Relaxed structures from a DFT study of the etch step (*N)SiF3 + HF(g) → *NH + SiF4(g) (HF breaking the last Si-N back bond, with a neighbouring group of the surface as the proton's relay; once the site has reacted with 2 HF; the site also has a dative bond to *NH2) on amorphous Si3N4 with 4.3 NH2 and 4.3 NH per nm²

They can include metastable forms, forms that only their symmetry keeps from distorting, and reference structures, such as a clean host or a free molecule. Many lattices were held, and may come from another functional. Learned potentials proposed many of the starting structures, and made any amorphous part.

A slab (4 F, 29 H, 45 N and 31 Si atoms), relaxed in r2SCAN+rVV10 with the first 39 atoms held:
109
Lattice="10.7284 0 0 0.5929 10.8538 0 0 0 25" pbc="T T F"
H 2.188 4.547 6
H 5.754 2.33 6.18
H 10.494 4.261 6.169
H 3.997 7.335 6.398
H 6.981 8.052 6.418
H 3.483 2.948 6.589
H 6.258 10.457 6.727
H 5.228 4.859 6.786
Si 1.007 4.577 6.898
H 1.956 8.568 7.009
H 10.335 1.802 7.179
N 3.734 6.919 7.282
Si 5.192 1.868 7.478
N 3.711 2.662 7.536
N 8.811 6.255 7.483
H 2.967 10.382 7.474
N 5.474 0.144 7.553
H 8.732 0.884 7.606
H 11.187 8.916 7.608
N 0.959 6.191 7.706
Si 7.428 7.49 7.714
N 8.138 0.096 7.828
Si 4.791 5.75 7.882
Si 2.231 7.385 7.867
N 10.335 8.554 8.019
N 1.193 3.546 8.275
Si 10.277 6.88 8.401
N 3.258 10.443 8.433
Si 10.619 2.415 8.501
N 6.178 6.616 8.522
Si 6.697 0.455 8.707
N 6.376 2.136 8.839
Si 2.889 3.427 8.774
Si 9.291 9.658 8.783
Si 8.696 4.95 8.914
N 7.897 8.588 8.904
N 9.094 3.269 8.985
N 3.942 4.813 9.137
N 2.371 7.853 9.543
Si 2.252 0.794 9.626
N 0.526 1.123 9.562
Si 3.485 9.259 9.631
Si 7.492 3.029 9.839
N 9.812 5.961 9.781
N 7.277 4.737 9.894
N 4.978 8.622 10.002
Si 6.64 8.913 10.043
N 3 2.296 10.063
Si 6.441 6.201 10.216
N 7.106 10.527 10.347
N 9.643 10.489 10.321
Si 3.935 5.105 10.814
N 3.409 10.558 10.813
Si 10.526 0.218 10.891
N 2.31 5.422 11.15
Si 1.95 7.11 11.077
N 7.057 7.587 11.095
H 0.383 3.671 11.16
N 5.043 6.273 11.254
Si 10.051 5.711 11.445
N 7.724 2.422 11.457
Si 8.423 10.297 11.522
N 4.621 3.8 11.637
Si 4.705 7.93 11.618
N 0.959 9.646 11.638
Si 3.625 2.465 11.68
N 10.32 4.021 11.694
N 0.383 7.028 11.76
H 2.006 5.092 12.062
N 3.04 7.98 12.138
N 4.724 1.243 12.209
N 10.487 1.327 12.258
Si 9.353 2.708 12.285
Si 4.363 10.677 12.269
Si 10.631 8.529 12.447
N 8.963 8.838 12.391
Si 6.414 1.708 12.516
H 4.938 4.136 12.537
N 8.754 6.012 12.527
Si 7.924 7.485 12.553
N 5.264 9.263 12.585
N 7.368 0.349 12.891
N 2.336 2.591 12.851
Si 2.133 9.29 12.871
Si 1.252 1.282 13.201
H 8.543 5.292 13.208
N 2.922 10.749 13.342
H 5.803 9.117 13.434
H 8.032 10.765 13.799
N 9.019 3.194 13.907
N 0.856 8.734 13.9
N 6.225 2.678 13.97
H 6.809 3.506 14.04
F 3.388 4.618 14.037
N 7.019 7.61 14.023
H 6.349 6.884 14.249
H 5.279 2.872 14.279
H 9.752 3.771 14.305
Si 2.331 3.412 14.376
H 8.65 2.545 14.597
H 0.967 8.001 14.588
F 1.124 4.41 14.748
N 0.989 1.865 14.848
H 7.57 7.817 14.848
H 6.884 1.843 15.108
H 10.775 2.129 15.112
H 1.377 1.248 15.555
F 3.209 2.844 15.597
F 7.476 1.354 15.744

A slab (4 F, 29 H, 45 N and 31 Si atoms), relaxed in r2SCAN+rVV10 with the first 39 atoms held:
109
Lattice="10.7284 0 0 0.5929 10.8538 0 0 0 25" pbc="T T F"
H 2.188 4.547 6
H 5.754 2.33 6.18
H 10.494 4.261 6.169
H 3.997 7.335 6.398
H 6.981 8.052 6.418
H 3.483 2.948 6.589
H 6.258 10.457 6.727
H 5.228 4.859 6.786
Si 1.007 4.577 6.898
H 1.956 8.568 7.009
H 10.335 1.802 7.179
N 3.734 6.919 7.282
Si 5.192 1.868 7.478
N 3.711 2.662 7.536
N 8.811 6.255 7.483
H 2.967 10.382 7.474
N 5.474 0.144 7.553
H 8.732 0.884 7.606
H 11.187 8.916 7.608
N 0.959 6.191 7.706
Si 7.428 7.49 7.714
N 8.138 0.096 7.828
Si 4.791 5.75 7.882
Si 2.231 7.385 7.867
N 10.335 8.554 8.019
N 1.193 3.546 8.275
Si 10.277 6.88 8.401
N 3.258 10.443 8.433
Si 10.619 2.415 8.501
N 6.178 6.616 8.522
Si 6.697 0.455 8.707
N 6.376 2.136 8.839
Si 2.889 3.427 8.774
Si 9.291 9.658 8.783
Si 8.696 4.95 8.914
N 7.897 8.588 8.904
N 9.094 3.269 8.985
N 3.942 4.813 9.137
N 2.371 7.853 9.543
Si 2.253 0.798 9.621
N 0.525 1.124 9.566
Si 3.48 9.262 9.631
Si 7.503 3.028 9.815
N 9.804 5.963 9.785
N 7.273 4.731 9.893
N 3.018 2.288 10.042
N 4.979 8.634 10.007
Si 6.642 8.91 10.048
Si 6.437 6.198 10.215
N 9.647 10.496 10.326
N 7.111 10.528 10.352
Si 3.918 5.111 10.814
N 3.393 10.557 10.81
Si 10.539 0.216 10.902
Si 1.936 7.115 11.086
N 7.074 7.577 11.084
N 2.297 5.433 11.165
N 5.034 6.283 11.242
N 7.726 2.394 11.428
H 0.46 3.666 11.413
Si 10.04 5.699 11.449
Si 8.432 10.31 11.526
Si 4.685 7.936 11.615
N 0.952 9.633 11.638
Si 3.561 2.477 11.691
N 4.551 3.836 11.731
N 10.272 4.007 11.702
N 11.091 7.027 11.765
H 2.013 5.091 12.086
N 3.031 7.984 12.145
N 4.718 1.251 12.158
N 10.489 1.305 12.284
Si 9.358 2.668 12.283
Si 4.345 10.685 12.262
Si 6.387 1.676 12.394
N 8.946 8.857 12.413
N 8.717 5.998 12.518
Si 10.62 8.53 12.455
Si 7.911 7.49 12.552
N 5.278 9.273 12.57
H 4.435 4.229 12.673
N 2.302 2.614 12.81
N 7.364 0.384 12.92
Si 2.123 9.296 12.88
Si 1.292 1.322 13.22
N 2.927 10.74 13.345
H 6.049 3.788 13.377
H 8.71 5.432 13.356
H 5.679 9.097 13.487
H 7.748 10.62 13.695
N 6.234 2.876 13.794
N 0.843 8.735 13.908
N 8.992 2.987 13.971
N 7.017 7.603 14.035
F 3.481 4.603 14.149
H 7.157 2.981 14.26
H 9.724 3.595 14.342
F 1.06 4.279 14.257
H 6.345 6.876 14.251
H 5.429 2.664 14.414
H 8.996 2.125 14.51
Si 2.438 3.369 14.583
H 0.967 7.992 14.585
N 1.15 1.809 14.924
F 3.747 2.32 14.914
H 7.582 7.778 14.858
H 0.303 2.179 15.333
H 1.558 1.129 15.557
F 2.35 3.755 16.176

A slab (4 F, 29 H, 45 N and 31 Si atoms), relaxed in r2SCAN+rVV10 with the first 39 atoms held:
109
Lattice="10.7284 0 0 0.5929 10.8538 0 0 0 25" pbc="T T F"
H 2.188 4.547 6
H 5.754 2.33 6.18
H 10.494 4.261 6.169
H 3.997 7.335 6.398
H 6.981 8.052 6.418
H 3.483 2.948 6.589
H 6.258 10.457 6.727
H 5.228 4.859 6.786
Si 1.007 4.577 6.898
H 1.956 8.568 7.009
H 10.335 1.802 7.179
N 3.734 6.919 7.282
Si 5.192 1.868 7.478
N 3.711 2.662 7.536
N 8.811 6.255 7.483
H 2.967 10.382 7.474
N 5.474 0.144 7.553
H 8.732 0.884 7.606
H 11.187 8.916 7.608
N 0.959 6.191 7.706
Si 7.428 7.49 7.714
N 8.138 0.096 7.828
Si 4.791 5.75 7.882
Si 2.231 7.385 7.867
N 10.335 8.554 8.019
N 1.193 3.546 8.275
Si 10.277 6.88 8.401
N 3.258 10.443 8.433
Si 10.619 2.415 8.501
N 6.178 6.616 8.522
Si 6.697 0.455 8.707
N 6.376 2.136 8.839
Si 2.889 3.427 8.774
Si 9.291 9.658 8.783
Si 8.696 4.95 8.914
N 7.897 8.588 8.904
N 9.094 3.269 8.985
N 3.942 4.813 9.137
N 2.371 7.853 9.543
Si 2.255 0.799 9.623
N 0.527 1.13 9.572
Si 3.478 9.261 9.632
Si 7.495 3.03 9.821
N 9.805 5.966 9.781
N 7.276 4.734 9.896
N 3.025 2.289 10.044
N 4.977 8.634 10.008
Si 6.639 8.91 10.045
Si 6.438 6.199 10.215
N 9.65 10.498 10.323
N 7.113 10.526 10.351
Si 3.939 5.093 10.821
N 3.391 10.555 10.811
Si 10.535 0.225 10.909
Si 1.952 7.101 11.085
N 7.068 7.581 11.085
N 2.319 5.417 11.178
N 5.038 6.279 11.247
H 0.437 3.659 11.306
N 7.71 2.4 11.441
Si 10.051 5.701 11.442
Si 8.439 10.292 11.517
Si 4.689 7.933 11.616
N 0.949 9.643 11.646
Si 3.582 2.477 11.689
N 4.627 3.8 11.689
N 10.276 4.006 11.661
N 11.106 7.025 11.752
H 2.022 5.079 12.096
N 3.033 7.986 12.143
N 4.716 1.236 12.163
N 10.478 1.321 12.289
Si 9.355 2.692 12.278
Si 4.337 10.679 12.266
Si 6.387 1.649 12.389
Si 10.627 8.521 12.45
N 8.953 8.84 12.401
N 8.748 6.008 12.522
Si 7.914 7.479 12.548
H 4.693 4.194 12.628
N 5.274 9.27 12.576
N 2.316 2.623 12.8
N 7.373 0.361 12.91
Si 2.12 9.298 12.882
Si 1.292 1.339 13.21
H 8.608 5.338 13.267
N 2.919 10.748 13.347
H 5.68 9.096 13.492
H 7.753 10.585 13.676
N 8.978 3.163 13.917
N 0.845 8.723 13.906
N 6.2 2.664 13.96
H 6.789 3.501 13.958
N 6.999 7.58 14.022
F 3.509 4.6 14.12
H 5.208 2.842 14.216
F 1.072 4.341 14.19
H 6.27 6.891 14.172
H 9.765 3.71 14.271
H 8.809 2.394 14.557
Si 2.421 3.41 14.553
H 0.974 7.971 14.572
H 6.551 2.099 14.732
N 1.122 1.862 14.9
F 3.708 2.34 14.93
H 7.568 7.628 14.86
H 0.25 2.216 15.269
H 1.521 1.201 15.56
F 2.314 3.819 16.14

A slab (4 F, 29 H, 45 N and 31 Si atoms), relaxed in r2SCAN+rVV10 with the first 39 atoms held:
109
Lattice="10.7284 0 0 0.5929 10.8538 0 0 0 25" pbc="T T F"
H 2.188 4.547 6
H 5.754 2.33 6.18
H 10.494 4.261 6.169
H 3.997 7.335 6.398
H 6.981 8.052 6.418
H 3.483 2.948 6.589
H 6.258 10.457 6.727
H 5.228 4.859 6.786
Si 1.007 4.577 6.898
H 1.956 8.568 7.009
H 10.335 1.802 7.179
N 3.734 6.919 7.282
Si 5.192 1.868 7.478
N 3.711 2.662 7.536
N 8.811 6.255 7.483
H 2.967 10.382 7.474
N 5.474 0.144 7.553
H 8.732 0.884 7.606
H 11.187 8.916 7.608
N 0.959 6.191 7.706
Si 7.428 7.49 7.714
N 8.138 0.096 7.828
Si 4.791 5.75 7.882
Si 2.231 7.385 7.867
N 10.335 8.554 8.019
N 1.193 3.546 8.275
Si 10.277 6.88 8.401
N 3.258 10.443 8.433
Si 10.619 2.415 8.501
N 6.178 6.616 8.522
Si 6.697 0.455 8.707
N 6.376 2.136 8.839
Si 2.889 3.427 8.774
Si 9.291 9.658 8.783
Si 8.696 4.95 8.914
N 7.897 8.588 8.904
N 9.094 3.269 8.985
N 3.942 4.813 9.137
N 2.371 7.853 9.543
Si 2.254 0.79 9.627
N 0.528 1.138 9.58
Si 3.488 9.26 9.633
Si 7.491 3.024 9.849
N 9.818 5.957 9.779
N 7.28 4.735 9.9
N 3.022 2.283 10.037
N 4.981 8.623 10.006
Si 6.643 8.911 10.044
Si 6.443 6.201 10.217
N 7.103 10.526 10.345
N 9.642 10.496 10.323
Si 3.942 5.107 10.822
N 3.413 10.558 10.817
Si 10.522 0.225 10.903
H 10.918 3.68 10.885
Si 1.953 7.12 11.078
N 7.065 7.584 11.093
N 2.325 5.433 11.204
N 5.05 6.275 11.257
Si 10.06 5.716 11.446
N 7.735 2.403 11.46
Si 8.417 10.313 11.522
Si 3.668 2.437 11.64
N 4.61 3.797 11.627
N 10.313 4.007 11.634
Si 4.706 7.931 11.62
N 0.959 9.652 11.638
N 0.384 7.042 11.748
N 3.041 7.99 12.139
N 4.729 1.237 12.231
H 2.11 5.221 12.181
N 10.474 1.32 12.287
Si 9.346 2.71 12.277
H 1.63 3.283 12.286
Si 4.367 10.677 12.278
Si 10.626 8.537 12.446
N 8.957 8.847 12.393
H 5.006 4.041 12.53
N 8.787 6.025 12.547
Si 6.425 1.736 12.572
Si 7.929 7.483 12.552
N 5.266 9.26 12.593
N 2.265 2.605 12.723
N 7.378 0.358 12.908
Si 2.132 9.298 12.871
Si 1.243 1.266 13.223
H 8.526 5.274 13.179
N 2.922 10.756 13.347
H 5.785 9.104 13.454
H 7.909 10.665 13.756
N 6.195 2.797 13.874
N 9.043 3.252 13.884
N 0.853 8.744 13.899
N 7.002 7.585 14.015
H 6.843 3.522 14.132
H 6.298 6.872 14.174
H 9.825 3.755 14.293
F 1.055 4.276 14.255
F 3.432 4.519 14.281
H 5.34 2.772 14.415
H 8.564 2.664 14.551
H 0.965 8.013 14.59
Si 2.363 3.377 14.762
N 1.048 1.843 14.896
H 7.563 7.667 14.855
F 3.522 2.221 14.982
H 0.124 2.16 15.171
H 1.389 1.169 15.576
F 2.198 3.75 16.326

A slab (4 F, 29 H, 45 N and 31 Si atoms), relaxed in r2SCAN+rVV10 with the first 39 atoms held:
109
Lattice="10.7284 0 0 0.5929 10.8538 0 0 0 25" pbc="T T F"
H 2.188 4.547 6
H 5.754 2.33 6.18
H 10.494 4.261 6.169
H 3.997 7.335 6.398
H 6.981 8.052 6.418
H 3.483 2.948 6.589
H 6.258 10.457 6.727
H 5.228 4.859 6.786
Si 1.007 4.577 6.898
H 1.956 8.568 7.009
H 10.335 1.802 7.179
N 3.734 6.919 7.282
Si 5.192 1.868 7.478
N 3.711 2.662 7.536
N 8.811 6.255 7.483
H 2.967 10.382 7.474
N 5.474 0.144 7.553
H 8.732 0.884 7.606
H 11.187 8.916 7.608
N 0.959 6.191 7.706
Si 7.428 7.49 7.714
N 8.138 0.096 7.828
Si 4.791 5.75 7.882
Si 2.231 7.385 7.867
N 10.335 8.554 8.019
N 1.193 3.546 8.275
Si 10.277 6.88 8.401
N 3.258 10.443 8.433
Si 10.619 2.415 8.501
N 6.178 6.616 8.522
Si 6.697 0.455 8.707
N 6.376 2.136 8.839
Si 2.889 3.427 8.774
Si 9.291 9.658 8.783
Si 8.696 4.95 8.914
N 7.897 8.588 8.904
N 9.094 3.269 8.985
N 3.942 4.813 9.137
N 2.371 7.853 9.543
Si 2.255 0.793 9.626
N 0.528 1.141 9.585
Si 3.487 9.262 9.631
Si 7.489 3.023 9.848
N 9.819 5.954 9.783
N 7.279 4.735 9.902
N 3.046 2.274 10.014
N 4.978 8.62 10.004
Si 6.641 8.911 10.045
Si 6.44 6.2 10.217
N 7.1 10.526 10.344
N 9.64 10.498 10.324
Si 3.93 5.108 10.819
N 3.405 10.553 10.817
Si 10.518 0.233 10.911
H 0.223 3.671 10.975
Si 1.941 7.128 11.076
N 7.064 7.583 11.092
N 2.306 5.439 11.174
N 5.045 6.271 11.257
N 7.717 2.407 11.466
Si 10.047 5.718 11.453
Si 8.414 10.322 11.523
Si 3.623 2.426 11.647
Si 4.7 7.929 11.617
N 0.959 9.651 11.638
N 4.55 3.802 11.657
N 10.31 4.013 11.689
N 11.103 7.043 11.761
H 2.055 5.19 12.13
N 3.036 7.981 12.145
N 4.715 1.236 12.229
N 10.446 1.309 12.3
Si 9.332 2.695 12.294
Si 4.358 10.673 12.276
H 1.633 3.297 12.38
N 8.951 8.855 12.397
H 5.035 4.011 12.524
Si 10.62 8.545 12.45
Si 6.4 1.731 12.563
N 8.772 6.028 12.551
Si 7.922 7.492 12.554
N 5.268 9.258 12.584
N 2.236 2.528 12.671
N 7.366 0.365 12.915
Si 2.131 9.299 12.873
Si 1.248 1.268 13.24
H 8.504 5.278 13.181
N 2.931 10.743 13.359
H 5.76 9.095 13.459
H 7.865 10.651 13.746
N 6.131 2.812 13.858
N 8.993 3.208 13.909
N 0.847 8.754 13.905
N 7.005 7.602 14.024
H 6.818 3.459 14.209
H 6.33 6.868 14.212
H 5.316 2.705 14.446
H 9.768 3.677 14.366
H 8.511 2.584 14.542
H 0.956 8.025 14.599
F 1.001 4.04 14.811
H 7.573 7.728 14.854
N 0.836 1.588 14.961
H 10.57 1.769 15.085
H 1.05 0.744 15.492
F 3.17 2.196 15.469
Si 1.882 3.102 15.799
F 2.763 4.348 16.331
F 1.137 2.751 17.166

A slab (4 F, 29 H, 45 N and 31 Si atoms), relaxed in r2SCAN+rVV10 with the first 39 atoms held:
109
Lattice="10.7284 0 0 0.5929 10.8538 0 0 0 25" pbc="T T F"
H 2.188 4.547 6
H 5.754 2.33 6.18
H 10.494 4.261 6.169
H 3.997 7.335 6.398
H 6.981 8.052 6.418
H 3.483 2.948 6.589
H 6.258 10.457 6.727
H 5.228 4.859 6.786
Si 1.007 4.577 6.898
H 1.956 8.568 7.009
H 10.335 1.802 7.179
N 3.734 6.919 7.282
Si 5.192 1.868 7.478
N 3.711 2.662 7.536
N 8.811 6.255 7.483
H 2.967 10.382 7.474
N 5.474 0.144 7.553
H 8.732 0.884 7.606
H 11.187 8.916 7.608
N 0.959 6.191 7.706
Si 7.428 7.49 7.714
N 8.138 0.096 7.828
Si 4.791 5.75 7.882
Si 2.231 7.385 7.867
N 10.335 8.554 8.019
N 1.193 3.546 8.275
Si 10.277 6.88 8.401
N 3.258 10.443 8.433
Si 10.619 2.415 8.501
N 6.178 6.616 8.522
Si 6.697 0.455 8.707
N 6.376 2.136 8.839
Si 2.889 3.427 8.774
Si 9.291 9.658 8.783
Si 8.696 4.95 8.914
N 7.897 8.588 8.904
N 9.094 3.269 8.985
N 3.942 4.813 9.137
N 2.371 7.853 9.543
Si 2.25 0.794 9.628
N 0.525 1.135 9.577
Si 3.488 9.263 9.63
Si 7.491 3.022 9.842
N 9.816 5.955 9.783
N 7.278 4.733 9.9
N 3.028 2.282 10.031
N 4.978 8.618 10.004
Si 6.643 8.909 10.046
Si 6.439 6.198 10.215
N 7.101 10.526 10.345
N 9.644 10.488 10.325
Si 3.921 5.111 10.817
N 3.406 10.553 10.816
Si 10.52 0.233 10.914
H 0.249 3.671 10.987
Si 1.937 7.135 11.074
N 7.069 7.576 11.088
N 2.295 5.446 11.15
N 5.043 6.271 11.257
N 7.719 2.402 11.454
Si 10.051 5.716 11.451
Si 8.417 10.319 11.523
Si 4.696 7.929 11.616
N 0.962 9.651 11.645
Si 3.599 2.428 11.673
N 4.517 3.81 11.676
N 10.323 4.013 11.687
N 11.101 7.045 11.759
H 2.009 5.17 12.086
N 4.712 1.241 12.235
N 3.034 7.976 12.154
N 10.444 1.311 12.285
Si 9.339 2.691 12.281
Si 4.354 10.673 12.278
N 8.948 8.852 12.404
Si 6.401 1.729 12.545
H 1.649 3.303 12.494
H 5.05 4.016 12.514
Si 7.925 7.483 12.55
Si 10.62 8.545 12.451
N 8.778 6.022 12.555
N 5.275 9.257 12.578
N 2.246 2.515 12.745
N 7.362 0.364 12.913
Si 2.133 9.305 12.885
H 8.545 5.277 13.206
Si 1.215 1.267 13.308
N 2.942 10.741 13.368
H 5.75 9.092 13.461
H 7.847 10.643 13.738
N 6.162 2.831 13.833
N 8.984 3.198 13.903
N 0.843 8.751 13.908
N 6.993 7.573 14.017
H 6.871 3.464 14.168
H 6.31 6.835 14.157
F 1.26 4.992 14.338
H 5.331 2.785 14.399
H 9.859 3.397 14.384
H 8.511 2.491 14.456
H 0.953 8.033 14.612
N 0.651 1.605 14.904
H 7.562 7.633 14.855
H 10.498 1.159 15.13
F 3.509 4.084 15.249
H 1.318 1.354 15.625
Si 2.211 4.891 15.573
F 2.63 6.346 15.974
F 1.467 4.234 16.777

A slab (4 F, 29 H, 45 N and 31 Si atoms), relaxed in r2SCAN+rVV10 with the first 39 atoms held:
109
Lattice="10.7284 0 0 0.5929 10.8538 0 0 0 25" pbc="T T F"
H 2.188 4.547 6
H 5.754 2.33 6.18
H 10.494 4.261 6.169
H 3.997 7.335 6.398
H 6.981 8.052 6.418
H 3.483 2.948 6.589
H 6.258 10.457 6.727
H 5.228 4.859 6.786
Si 1.007 4.577 6.898
H 1.956 8.568 7.009
H 10.335 1.802 7.179
N 3.734 6.919 7.282
Si 5.192 1.868 7.478
N 3.711 2.662 7.536
N 8.811 6.255 7.483
H 2.967 10.382 7.474
N 5.474 0.144 7.553
H 8.732 0.884 7.606
H 11.187 8.916 7.608
N 0.959 6.191 7.706
Si 7.428 7.49 7.714
N 8.138 0.096 7.828
Si 4.791 5.75 7.882
Si 2.231 7.385 7.867
N 10.335 8.554 8.019
N 1.193 3.546 8.275
Si 10.277 6.88 8.401
N 3.258 10.443 8.433
Si 10.619 2.415 8.501
N 6.178 6.616 8.522
Si 6.697 0.455 8.707
N 6.376 2.136 8.839
Si 2.889 3.427 8.774
Si 9.291 9.658 8.783
Si 8.696 4.95 8.914
N 7.897 8.588 8.904
N 9.094 3.269 8.985
N 3.942 4.813 9.137
N 2.371 7.853 9.543
Si 2.252 0.794 9.626
N 0.526 1.123 9.562
Si 3.485 9.259 9.631
Si 7.492 3.029 9.841
N 9.811 5.962 9.781
N 7.277 4.738 9.894
N 4.978 8.622 10
Si 6.639 8.913 10.043
N 3 2.296 10.064
Si 6.441 6.202 10.216
N 7.105 10.527 10.348
N 9.643 10.488 10.321
Si 3.936 5.103 10.814
N 3.409 10.557 10.813
Si 10.525 0.218 10.891
N 2.311 5.421 11.149
Si 1.951 7.109 11.076
N 7.055 7.588 11.096
H 0.384 3.672 11.157
N 5.043 6.272 11.253
Si 10.052 5.712 11.445
N 7.725 2.423 11.46
Si 8.423 10.296 11.522
N 4.622 3.799 11.639
Si 4.706 7.929 11.616
N 0.959 9.646 11.636
Si 3.625 2.465 11.681
N 10.322 4.022 11.693
N 0.385 7.028 11.758
H 2.006 5.092 12.063
N 3.041 7.98 12.136
N 4.724 1.243 12.211
N 10.486 1.326 12.259
Si 9.355 2.71 12.287
Si 4.363 10.677 12.27
Si 10.631 8.529 12.445
N 8.964 8.837 12.39
Si 6.415 1.708 12.518
H 4.934 4.136 12.541
N 8.757 6.013 12.528
Si 7.924 7.485 12.554
N 5.262 9.261 12.585
N 7.366 0.347 12.891
N 2.336 2.59 12.851
Si 2.133 9.29 12.869
Si 1.252 1.281 13.201
H 8.543 5.292 13.207
N 2.922 10.749 13.341
H 5.808 9.116 13.431
H 8.031 10.765 13.8
N 9.025 3.2 13.909
N 0.856 8.736 13.898
N 6.23 2.678 13.971
H 6.811 3.509 14.036
F 3.393 4.613 14.043
N 7.015 7.607 14.02
H 6.336 6.887 14.238
H 5.285 2.87 14.285
H 9.76 3.777 14.302
Si 2.336 3.406 14.378
H 8.654 2.556 14.602
H 0.967 8.004 14.588
N 0.99 1.862 14.848
F 1.13 4.404 14.758
H 7.558 7.811 14.851
H 6.896 1.854 15.114
H 10.776 2.13 15.11
H 1.372 1.242 15.556
F 3.219 2.828 15.591
F 7.493 1.378 15.754

A slab (4 F, 29 H, 45 N and 31 Si atoms), relaxed in r2SCAN+rVV10 with the first 39 atoms held:
109
Lattice="10.7284 0 0 0.5929 10.8538 0 0 0 25" pbc="T T F"
H 2.188 4.547 6
H 5.754 2.33 6.18
H 10.494 4.261 6.169
H 3.997 7.335 6.398
H 6.981 8.052 6.418
H 3.483 2.948 6.589
H 6.258 10.457 6.727
H 5.228 4.859 6.786
Si 1.007 4.577 6.898
H 1.956 8.568 7.009
H 10.335 1.802 7.179
N 3.734 6.919 7.282
Si 5.192 1.868 7.478
N 3.711 2.662 7.536
N 8.811 6.255 7.483
H 2.967 10.382 7.474
N 5.474 0.144 7.553
H 8.732 0.884 7.606
H 11.187 8.916 7.608
N 0.959 6.191 7.706
Si 7.428 7.49 7.714
N 8.138 0.096 7.828
Si 4.791 5.75 7.882
Si 2.231 7.385 7.867
N 10.335 8.554 8.019
N 1.193 3.546 8.275
Si 10.277 6.88 8.401
N 3.258 10.443 8.433
Si 10.619 2.415 8.501
N 6.178 6.616 8.522
Si 6.697 0.455 8.707
N 6.376 2.136 8.839
Si 2.889 3.427 8.774
Si 9.291 9.658 8.783
Si 8.696 4.95 8.914
N 7.897 8.588 8.904
N 9.094 3.269 8.985
N 3.942 4.813 9.137
N 2.371 7.853 9.543
Si 2.253 0.798 9.625
N 0.53 1.129 9.563
Si 3.486 9.261 9.635
Si 7.484 3.03 9.85
N 9.803 5.971 9.781
N 7.275 4.736 9.889
N 4.982 8.634 10.03
Si 6.648 8.903 10.049
N 2.998 2.303 10.068
Si 6.443 6.2 10.217
N 7.112 10.521 10.341
N 9.652 10.502 10.311
Si 3.94 5.105 10.816
N 3.4 10.56 10.813
Si 10.528 0.231 10.895
H 0.39 3.676 11.112
Si 1.953 7.109 11.083
N 7.083 7.57 11.082
N 2.314 5.422 11.151
N 5.043 6.278 11.252
Si 10.05 5.712 11.435
N 7.705 2.442 11.486
Si 8.435 10.295 11.504
Si 4.702 7.929 11.635
N 0.956 9.653 11.636
Si 3.634 2.468 11.681
N 4.627 3.807 11.658
N 10.338 4.022 11.665
N 0.386 7.025 11.771
H 1.997 5.081 12.055
N 3.037 7.98 12.149
N 4.732 1.238 12.162
N 10.488 1.346 12.262
Si 9.35 2.726 12.276
Si 4.363 10.682 12.261
Si 10.625 8.536 12.443
N 8.96 8.841 12.373
Si 6.416 1.664 12.547
N 8.722 5.981 12.506
H 4.915 4.165 12.561
Si 7.928 7.486 12.557
N 5.281 9.265 12.595
N 7.416 0.339 12.881
N 2.353 2.586 12.866
Si 2.127 9.297 12.872
Si 1.255 1.284 13.205
N 2.924 10.75 13.34
H 8.908 5.596 13.424
H 5.547 9.16 13.567
H 7.927 10.653 13.731
N 9.003 3.149 13.933
N 0.846 8.748 13.898
H 8.172 3.727 13.984
N 6.14 2.345 14.141
F 3.422 4.594 14.079
N 7.15 7.525 14.078
H 5.368 2.971 14.34
H 9.764 3.717 14.302
Si 2.324 3.415 14.383
H 6.537 6.798 14.412
H 0.951 8.025 14.598
H 6.951 2.575 14.703
F 1.116 4.435 14.69
H 7.135 8.339 14.672
H 5.666 0.933 14.826
N 0.938 1.874 14.834
F 5.48 0.016 15.132
H 10.701 2.101 15.06
H 1.32 1.277 15.561
F 3.129 2.852 15.653
